Relaxed point defects in TiAg2Tl2Te4 (P42/mcm)

Each is one defect in a periodic cell, named by the atoms that it adds and removes. Nearby atoms may have rearranged, and its site needn't be the most stable one. Unless it was free, the lattice is the bulk crystal's, which may come from another functional.

One Ag vacancy (Ag15Te32Ti8Tl16), relaxed in r2SCAN:
71
Lattice="12.6729 0 0 0 12.6729 0 12.6729 12.6729 14.7194" pbc="T T T"
Tl 7.809 1.429 0.023
Tl 4.864 4.907 0.023
Tl 1.403 1.468 0.081
Tl 11.27 4.869 0.081
Tl 1.445 7.625 0.179
Tl 11.228 11.384 0.179
Te 4.883 7.81 2.022
Te 7.79 11.199 2.022
Te 14.069 4.759 2.1
Te 7.825 4.874 2.059
Te 11.167 7.794 2.07
Te 14.179 11.215 2.07
Te 4.848 14.135 2.059
Te 11.276 14.251 2.1
Ag 3.153 6.3 3.593
Ag 9.52 12.71 3.593
Ag 6.336 3.168 3.68
Ti 6.336 6.339 3.68
Ti 12.673 6.308 3.68
Ag 6.336 9.505 3.68
Ag 12.673 9.505 3.68
Ti 6.336 12.67 3.68
Ti 12.673 12.701 3.68
Ag 9.52 6.3 3.767
Ag 15.826 12.71 3.767
Te 11.276 4.759 5.259
Te 4.848 4.874 5.301
Te 7.79 7.81 5.338
Te 14.179 7.794 5.289
Te 4.883 11.199 5.338
Te 11.167 11.215 5.289
Te 7.825 14.135 5.301
Te 14.069 14.251 5.259
Tl 11.228 7.625 7.181
Tl 14.118 11.384 7.181
Tl 11.27 14.141 7.279
Tl 17.537 14.102 7.337
Tl 14.076 17.541 7.279
Tl 7.809 17.58 7.337
Tl 17.549 7.754 7.387
Tl 7.797 11.255 7.387
Te 11.224 11.211 9.383
Te 17.529 11.21 9.411
Te 14.154 14.148 9.402
Te 20.468 14.147 9.386
Te 11.191 17.534 9.402
Te 17.55 17.536 9.386
Te 14.122 20.471 9.383
Te 20.49 20.472 9.411
Ag 12.673 9.505 11.04
Ag 19.009 9.505 11.04
Ag 9.513 12.673 11.009
Ti 12.673 12.676 11.04
Ti 19.009 12.678 11.04
Ag 12.673 15.841 11.04
Ag 19.009 15.841 11.04
Ti 12.673 19.006 11.04
Ag 15.833 19.009 11.009
Ti 19.009 19.004 11.04
Ag 15.833 12.673 11.07
Ag 22.186 19.009 11.07
Te 14.122 11.211 12.696
Te 20.49 11.21 12.668
Te 11.191 14.148 12.677
Te 17.55 14.147 12.693
Te 14.154 17.534 12.677
Te 20.468 17.536 12.693
Te 11.224 20.471 12.696
Te 17.529 20.472 12.668
Tl 20.469 20.427 14.692
Tl 17.549 23.928 14.692
